Relaxed structures: amorphous Ba40La34Si26 oxide

A learned potential made each cell by melting and quenching, and DFT then relaxed it at 0 K.

A cell of the glass, with its volume free (Ba17La14O60Si11), relaxed in r2SCAN+rVV10:
102
Lattice="12.1083 0 0 0 12.1083 0 0 0 12.1083" pbc="T T T"
O 9.663 7.366 0.021
O 0.312 6.397 0.32
La 3.148 10.513 0.321
La 1.617 4.259 0.399
O 3.58 5.659 0.372
O 5.672 3.843 0.574
Si 5.171 5.384 0.55
La 7.479 7.559 0.631
Ba 11.697 9.768 0.629
O 10.654 3.742 0.711
O 4.036 0.372 1.05
O 9.698 11.426 1.021
La 8.043 3.209 1.15
O 3.041 2.916 1.428
Ba 6.396 11.678 1.657
O 0.089 1.899 1.773
O 8.407 5.531 1.768
O 5.606 6.21 1.892
La 10.567 6.277 2.007
O 4.463 9.517 2.02
O 1.435 10.835 2.009
Si 11.255 3.174 2.161
Ba 3.268 7.341 2.537
O 6.834 1.88 2.559
La 2.252 1.036 2.665
O 0.018 4.453 2.713
O 8.066 8.581 2.656
O 11.653 8.387 2.924
O 10.015 2.757 3.108
Ba 4.733 3.53 3.371
Ba 10.268 0.096 3.513
Ba 7.123 6.29 3.926
O 7.68 10.972 3.862
Si 8.173 9.437 4.041
La 1.461 10.031 4.244
O 2.542 2.562 4.368
O 10.134 6.825 4.432
Si 10.928 8.26 4.388
Ba 5.011 10.092 4.435
O 3.884 5.674 4.467
O 9.772 9.476 4.533
O 3.144 11.695 4.451
O 7.513 3.937 4.968
Ba 1.474 4.716 4.976
O 0.189 11.752 5.047
Ba 7.005 1.186 5.081
O 3.217 8.575 5.053
O 7.293 8.657 5.172
O 12.007 8.509 5.547
O 9.286 0.889 5.824
Ba 10.053 3.166 5.922
Ba 2.103 1.022 6.33
Si 6.957 4.257 6.451
La 4.158 6.807 6.544
O 5.551 3.419 6.634
O 6.658 5.842 6.699
Ba 8.937 7.37 6.818
O 2.106 6.004 7.07
Ba 10.844 11.413 7.175
O 0.45 3.115 7.261
O 5.61 0.922 7.36
O 8.013 3.726 7.567
Si 5.066 2.374 7.856
O 3.474 2.516 7.904
Ba 1.017 8.334 7.929
O 10.285 9.07 7.996
O 3.743 8.43 8.324
Ba 4.412 10.893 8.376
O 1.588 11.039 8.405
O 10.51 1.821 8.491
Si 11.956 2.508 8.648
La 2.38 4.425 8.773
O 4.515 5.649 8.887
Ba 7.977 1.278 9.054
O 0.849 1.294 9.223
O 9.061 6.369 9.234
O 5.746 2.761 9.305
O 6.875 10.902 9.316
La 6.87 5.048 9.437
Si 1.619 11.993 9.728
O 11.952 3.66 9.818
La 9.624 8.728 10.011
O 3.165 0.14 10.22
O 1.788 6.334 10.195
O 7.138 8.334 10.248
La 4.085 7.405 10.297
O 11.929 8.092 10.427
Si 6.621 9.856 10.493
O 9.741 11.264 10.494
La 10.257 5.181 10.709
O 2.588 3.253 10.804
O 8.385 3.956 10.874
O 5.066 9.792 10.967
O 0.837 11.472 11.058
Si 0.988 7.298 11.235
Ba 11.253 1.299 11.44
O 5.947 6.155 11.43
La 4.264 2.068 11.552
O 8.035 0.855 11.775
O 7.637 10.281 11.815
Si 8.799 11.523 11.788
O 2.081 8.352 11.857

A cell of the glass, with its volume free (Ba16La14O59Si11), relaxed in r2SCAN+rVV10:
100
Lattice="11.9262 0 0 0 11.9262 0 0 0 11.9262" pbc="T T T"
Si 6.532 6.278 0.039
Si 9.433 11.531 0.02
La 0.882 9.389 0.141
O 6.416 7.932 0.156
O 3.18 9.92 0.335
O 1.886 6.905 0.428
O 4.4 1.557 0.698
O 10.916 7.74 0.963
La 2.4 0.149 1.074
O 1.205 2.233 1.347
O 5.934 5.483 1.348
Ba 5.569 10.092 1.282
O 9.544 0.268 1.499
Ba 10.25 5.318 1.73
O 6.555 0.929 2.009
Si 1.968 6.403 1.97
O 3.206 5.365 2.132
Si 4.963 1.249 2.214
O 8.667 8.995 2.478
O 0.975 10.776 2.631
Ba 7.023 3.542 2.697
O 0.644 5.786 2.664
O 4.138 0.01 2.895
O 2.428 7.734 2.891
Ba 11.383 1.052 2.98
La 11.224 9.011 2.954
O 4.728 2.528 3.201
La 5.086 6.62 3.281
O 5.47 8.823 3.336
La 8.161 11.537 3.452
Ba 2.009 3.552 3.551
O 7.448 6.922 3.875
Si 8.398 8.23 3.921
O 8.946 4.51 4.044
O 8.971 1.835 4.207
O 10.394 10.878 4.176
O 11.237 3.284 4.493
O 9.88 7.731 4.468
Si 2.214 7.775 4.534
Si 9.619 3.224 4.808
O 5.575 4.831 4.845
O 0.701 8.296 4.84
La 1.881 10.947 4.896
O 7.957 9.423 4.966
O 6.389 11.916 4.974
O 2.149 1.264 5.051
O 2.551 6.322 5.186
O 3.194 8.908 5.17
La 4.575 1.324 5.343
La 5.594 9.531 5.5
Ba 11.455 5.904 5.777
La 7.582 5.545 5.885
La 10.369 9.878 6.292
O 9.305 3.434 6.392
O 5.73 7.228 6.441
Ba 11.847 1.909 6.794
La 4.229 5.372 6.757
O 0.661 10.658 6.775
O 4.039 11.319 6.955
Ba 7.858 0.786 7.147
O 5.416 2.423 7.196
O 2.486 3.644 7.315
O 10.149 11.86 7.411
O 8.923 6.577 7.571
O 11.282 7.766 7.616
Ba 1.905 8.54 7.688
O 6.418 10.408 7.722
O 6.304 4.761 7.957
O 0.12 4.649 8.114
O 9.173 9.154 8.341
Si 4.903 10.702 8.269
Si 9.854 7.682 8.384
Si 6.015 3.233 8.508
Si 1.702 4.482 8.492
O 2.472 5.96 8.601
Ba 6.733 7.935 8.701
O 4.304 9.221 8.657
Ba 3.06 1.45 8.793
O 7.416 2.558 9.016
O 0.434 1.266 9.08
La 11.385 11.174 9.374
Ba 9.027 4.553 9.511
O 4.897 11.727 9.519
O 4.953 3.04 9.719
O 9.83 7.187 9.933
O 1.807 3.769 9.99
O 0.914 9.011 9.951
Ba 0.206 6.242 10.472
O 5.591 5.937 10.688
O 9.788 0.698 10.783
Ba 3.78 7.909 10.779
Ba 6.573 1.035 10.973
La 0.036 2.276 11.149
O 10.755 4.194 11.42
O 0.863 11.78 11.379
Ba 3.832 4.152 11.728
O 10.473 10.26 11.723
O 7.956 10.802 11.8
O 8.128 5.941 11.861
La 8.927 8.408 11.917

A cell of the glass, with its volume free (Ba16La14O57Si10), relaxed in r2SCAN+rVV10:
97
Lattice="11.8416 0 0 0 11.8416 0 0 0 11.8416" pbc="T T T"
O 5.854 2.202 0.104
Ba 8.523 3.281 0.112
O 11.018 4.198 0.113
Ba 7.692 10.769 0.284
Si 8.008 6.815 0.351
O 1.271 8.708 0.479
O 9.424 0.945 0.692
O 6.847 5.71 0.727
La 11.258 6.528 0.748
O 3.777 0.644 0.794
O 1.779 5.783 0.911
La 11.356 11.422 1.025
Ba 4.05 4.405 1.075
Si 5.157 1.421 1.322
O 0.802 1.584 1.382
Ba 5.015 8.221 1.404
O 8.976 6.955 1.652
O 6.242 0.381 1.996
Si 1.442 9.006 2.087
O 1.339 10.61 2.43
O 4.612 2.337 2.54
La 11.37 3.182 2.512
O 8.803 3.083 2.659
O 0.226 8.109 2.731
O 9.932 10.738 2.691
O 2.816 8.431 2.766
O 4.424 5.949 2.931
O 6.631 9.866 2.904
O 11.16 5.504 3.042
La 8.798 0.853 3.124
La 2.482 1.221 3.072
Ba 7.62 5.143 3.223
La 1.824 6.161 3.312
O 1.812 3.629 3.388
Si 5.979 11.259 3.381
Ba 9.149 8.595 3.717
O 4.409 11.255 3.739
O 10.83 1.332 4.099
Si 4.8 6.151 4.512
O 6.845 0.135 4.573
O 5.856 7.408 4.63
Si 10.828 5.486 4.676
Ba 0.233 10.928 4.717
O 9.398 6.191 4.945
La 4.076 9.148 4.978
O 10.844 3.907 5.096
O 5.608 4.862 5.071
O 3.383 6.593 5.229
O 2.234 1.216 5.327
O 0.356 6.05 5.355
Ba 5.312 2.421 5.646
O 10.881 9.01 5.76
Ba 1.606 3.612 6.006
O 2.182 9.71 5.954
La 10.267 2.049 6.339
Ba 7.327 6.384 6.641
O 9.76 11.33 6.663
O 7.983 1.835 6.916
Si 10.006 9.711 6.907
Ba 1.216 7.71 7.017
O 8.532 8.994 7.023
O 5.074 9.795 7.026
La 7.01 11.108 7.049
Ba 2.957 11.72 7.415
O 5.36 0.761 7.636
O 8.978 4.173 7.627
O 3.505 3.105 7.789
O 6.346 3.763 7.874
Si 7.823 3.095 7.977
O 11.384 2.058 8.358
O 10.756 9.543 8.358
O 3.803 5.814 8.514
Si 3.159 4.358 8.77
O 6.743 7.563 8.841
O 1.535 4.596 8.936
O 2.498 8.669 9.201
Ba 10.799 4.82 9.33
La 4.856 8.913 9.327
Ba 9.683 0.374 9.448
O 7.508 10.593 9.387
La 5.287 2.06 9.452
O 7.909 2.469 9.503
La 8.694 8.568 9.56
O 3.506 0.691 9.999
Ba 6.069 5.521 9.982
O 11.821 7.131 10.245
La 0.52 9.437 10.203
O 3.678 3.881 10.296
La 2.343 6.598 10.558
Ba 1.278 2.36 10.723
O 8.885 6.297 10.896
O 4.465 7.196 11.007
O 10.224 10.182 11.095
O 4.338 10.306 11.292
O 1.677 11.359 11.258
Si 3.306 11.551 11.294
O 7.39 8.265 11.759

A cell of the glass, with its volume free (Ba17La14O60Si11), relaxed in r2SCAN+rVV10:
102
Lattice="12.0994 0 0 0 12.0994 0 0 0 12.0994" pbc="T T T"
O 4.761 11.895 0.06
Ba 7.448 11.562 0.224
O 11.154 3.157 0.297
La 6.377 6.96 0.265
Si 3.493 0.775 0.441
O 5.668 4.777 0.62
La 4.041 9.722 0.741
O 9.685 10.337 0.969
O 3.997 2.111 1.248
O 8.368 7.138 1.312
O 2.462 11.907 1.274
Si 9.796 6.348 1.45
O 0.759 5.151 1.84
Ba 0.092 10.041 1.819
O 6.499 9.901 1.915
O 9.479 4.888 2.146
Ba 3.318 4.988 2.12
O 2.125 8.46 2.19
Ba 6.412 2.907 2.305
O 10.714 7.379 2.333
O 4.55 7.475 2.268
O 11.945 1.182 2.511
O 7.467 0.655 2.626
La 11.377 3.519 2.615
La 8.695 8.955 2.892
Si 3.428 8.276 3.181
La 0.565 6.929 3.514
O 3.972 9.785 3.549
La 5.887 11.401 3.548
Ba 2.098 0.648 3.697
Ba 9.763 0.369 3.816
O 10.604 10.047 3.888
O 5.069 4.272 4.113
O 2.598 3.252 4.286
O 4.764 1.645 4.464
O 11.972 5.03 4.498
O 8.436 7.287 4.526
O 2.979 7.43 4.488
O 7.623 10.245 4.649
Si 4.148 3.126 4.79
Ba 5.945 6.772 4.84
O 10.593 2.801 5.031
O 1.362 10.936 5.477
La 9.802 5.945 5.62
O 11.64 7.584 5.565
La 0.83 3.614 5.914
O 8.811 1.209 6.188
Ba 3.534 9.646 6.244
La 10.633 9.586 6.188
Si 7.04 10.146 6.184
O 5.899 11.344 6.206
O 1.197 1.357 6.35
Si 9.569 2.632 6.283
O 8.514 3.886 6.36
O 4.184 3.295 6.478
O 6.161 8.811 6.528
Ba 6.328 1.648 6.757
Si 1.079 11.875 6.777
O 2.552 5.186 7.019
O 5.396 5.629 7.077
O 8.323 10.259 7.19
Si 4.078 4.745 7.393
O 11.543 4.931 7.412
O 11.717 11.466 7.392
La 0.888 6.981 7.509
O 10.459 2.61 7.706
O 8.777 6.651 7.716
O 2.271 11.671 7.924
O 2.503 8.428 8.163
O 11.267 8.536 8.193
La 7.502 4.948 8.401
Ba 9.43 0.13 8.632
Si 11.089 3.881 8.596
Ba 2.492 2.139 8.684
O 4.152 4.382 8.974
Ba 7.143 8.523 8.973
O 7.646 2.507 9.07
O 5.104 1.707 9.347
O 0.254 3.292 9.427
O 9.974 4.597 9.521
Ba 0.749 10.045 9.578
Ba 4.367 11.148 9.621
O 7.007 12.082 9.749
O 0.469 6.571 9.833
Si 6.63 1.56 9.944
La 10.282 7.23 9.877
Ba 3.231 7.17 10.188
O 7.39 6.135 10.378
O 8.922 9.398 10.603
O 10.613 11.493 10.877
O 5.375 8.61 11.079
O 2.755 9.687 11.081
O 2.774 1.315 11.154
La 4.492 3.483 11.203
O 6.713 2.088 11.497
La 0.437 4.91 11.52
O 11.38 9.019 11.494
Si 10.121 10.043 11.505
Ba 8.785 3.881 11.65
O 2.771 4.908 11.648
Ba 0.177 1.04 12.027
O 10.393 6.078 12.056

A cell of the glass, with its volume free (Ba17La14O60Si11), relaxed in r2SCAN+rVV10:
102
Lattice="12.3674 0 0 0 12.3674 0 0 0 12.3674" pbc="T T T"
O 8.634 4.688 0.118
O 6.11 6.484 0.138
La 8.698 6.982 0.12
O 7.579 12.042 0.076
O 1.449 1.377 0.303
O 1.827 5.889 0.642
O 4.392 0.167 0.708
O 11.126 1.593 0.694
O 3.634 8.443 0.694
Si 0.219 2.316 0.846
La 9.217 10.794 0.945
O 7.765 8.947 1.005
O 0.944 9.922 0.96
Ba 2.966 3.981 1.73
Si 6.016 6.049 1.678
O 11.22 11.47 1.738
Ba 6.379 1.165 1.767
O 5.62 4.469 1.758
Ba 2.616 11.583 1.993
Ba 11.763 5.305 2.157
Si 4.048 8.409 2.231
O 0.435 2.749 2.401
O 7.416 6.316 2.456
O 4.908 6.973 2.549
O 5.136 9.626 2.548
La 11.05 0.995 3.181
La 7.189 8.531 3.292
O 2.881 8.591 3.324
O 9.435 9.41 3.27
Ba 12.329 9.521 3.349
O 8.924 12.046 3.362
O 0.511 12.203 3.805
O 10.138 4.331 3.914
O 0.095 6.902 4.064
La 6.052 4.316 4.226
O 5.719 2.079 4.268
O 3.668 4.409 4.283
Si 9.131 10.678 4.283
O 3.019 0.139 4.441
Ba 2.575 6.61 4.876
Ba 4.336 10.367 5.011
O 7.643 10.399 4.959
Si 1.548 12.084 5.042
Si 9.606 3.529 5.21
O 10.156 1.982 5.289
O 7.967 3.433 5.32
Ba 10.312 6.668 5.404
O 7.538 7.324 5.373
O 1.614 10.5 5.433
O 10.279 10.713 5.423
Ba 7.541 0.822 5.634
Ba 3.587 2.265 5.692
O 5.027 8.071 6.106
O 1.185 0.714 6.283
O 5.832 5.494 6.346
Si 6.272 7.048 6.365
O 10.028 4.342 6.592
O 5.271 11.889 6.942
Ba 12.241 10.052 7.321
Ba 8.658 9.495 7.362
O 10.755 7.989 7.655
Ba 11.319 2.504 7.85
Ba 7.575 4.152 7.902
O 6.924 7.455 7.87
O 6.618 1.534 8.062
Si 5.342 0.518 8.232
O 3.967 1.373 8.437
Ba 4.799 9.611 8.387
O 2.265 10.43 8.407
La 1.755 0.532 8.544
O 9.125 11.565 8.738
O 11.834 12.063 8.977
O 1.214 2.614 9.1
Si 6.969 7.136 9.518
O 5.541 11.996 9.62
O 11.217 4.553 9.742
O 6.178 5.725 9.692
La 11.159 6.856 9.66
Si 10.355 12.068 9.671
O 10.069 1.285 10.017
O 8.523 7.046 10.004
Si 2.104 10.165 10.021
O 1.1 6.585 10.102
O 8.031 3.135 10.194
O 6.171 8.375 10.179
La 7.595 0.816 10.34
O 0.623 9.628 10.424
O 3.3 9.173 10.461
La 1.379 4.37 10.595
O 2.259 11.686 10.694
Ba 3.993 6.753 11.037
O 10.322 11.232 11.091
La 3.818 1.38 11.256
La 10.101 3.328 11.355
O 3.652 3.759 11.416
La 6.438 4.151 11.536
O 5.996 1.952 11.692
Ba 5.574 10.143 12.115
La 0.073 11.599 12.051
O 11.021 7.211 12.157
La 1.091 7.912 12.238
O 0.041 3.684 12.344

A cell of the glass, with its volume free (Ba16La14O59Si11), relaxed in r2SCAN+rVV10:
100
Lattice="11.9984 0 0 0 11.9984 0 0 0 11.9984" pbc="T T T"
Ba 10.986 5.471 0.043
O 0.404 3.344 0.396
Ba 6.795 4.672 0.44
O 2.482 1.793 0.709
O 11.693 8.068 0.774
O 3.848 5.449 0.868
Ba 10.437 10.323 0.851
La 2.043 11.41 0.971
O 8.281 6.852 1.146
O 8.901 3.51 1.34
Si 1.4 2.726 1.515
O 1.077 5.918 1.611
Ba 4.597 8.132 1.627
Si 2.592 5.446 1.922
O 2.347 3.835 2.356
O 0.387 10.776 2.379
O 0.452 2.022 2.631
Ba 6.665 11.24 2.842
O 3.203 9.772 2.879
O 2.77 0.277 3.141
O 6.649 4.994 3.076
Ba 0.966 8.263 3.1
O 9.333 11.292 3.057
O 3.068 6.395 3.162
La 7.843 7.052 3.399
O 6.547 1.647 3.545
La 8.101 3.26 3.467
O 6.283 8.609 3.508
O 9.478 8.772 4.031
Si 3.26 10.955 4
La 0.315 0.26 4.149
Ba 3.97 2.255 4.07
Ba 0.147 4.883 4.109
Si 9.457 10.385 4.401
O 9.294 5.298 4.682
O 4.708 11.258 4.678
Ba 4.657 5.619 4.988
O 2.087 10.776 5.136
O 10.838 10.622 5.281
O 2.412 4.142 5.397
O 0.05 7.141 5.43
O 8.215 10.704 5.437
O 1.604 1.608 5.658
O 7.324 6.528 5.944
O 7.464 3.793 5.986
Si 8.285 5.177 5.99
Ba 5.979 9.39 6.119
La 10.011 7.72 6.196
Ba 6.919 1.197 6.319
Si 1.538 3.11 6.307
O 3.901 7.836 6.251
O 0.01 3.712 6.366
O 9.645 1.377 6.472
O 4.526 1.993 6.618
Ba 1.459 8.982 6.732
La 2.998 0.449 7.435
O 9.186 5.39 7.358
La 9.928 11.445 7.447
O 4.444 5.68 7.653
Si 4.143 7.274 7.745
O 11.156 8.827 7.719
O 2.051 3.021 7.838
La 10.269 3.075 7.942
O 4.211 10.617 8.173
Ba 0.978 5.641 8.292
O 8.397 8.432 8.322
La 4.506 3.398 8.518
O 5.409 7.935 8.548
O 7.861 11.927 8.566
La 7.224 6.373 8.724
O 2.84 7.573 8.708
O 11.602 1.045 8.792
O 1.248 11.044 8.871
O 6.225 1.871 9.258
O 3.35 1.425 9.58
Si 7.616 1.145 9.68
O 8.843 2.212 9.664
O 11.527 4.036 9.67
La 10.255 8.538 9.746
Si 0.029 11.753 9.745
La 3.008 9.795 9.926
Ba 6.623 10.028 9.887
O 10.637 10.881 9.877
O 2.79 4.489 9.987
O 5.841 4.923 10.02
La 1.367 2.607 10.248
O 0.285 7.255 10.382
O 8.734 6.617 10.611
La 3.952 6.196 10.668
O 0.414 0.387 11.211
O 7.454 0.471 11.171
O 0.91 9.772 11.29
O 6.33 7.512 11.432
Ba 4.865 1.203 11.479
Si 0.873 8.163 11.632
O 8.501 9.075 11.565
Si 7.94 7.557 11.729
O 4.127 10.728 11.727
Ba 10.067 1.873 11.867
O 2.472 7.877 11.875
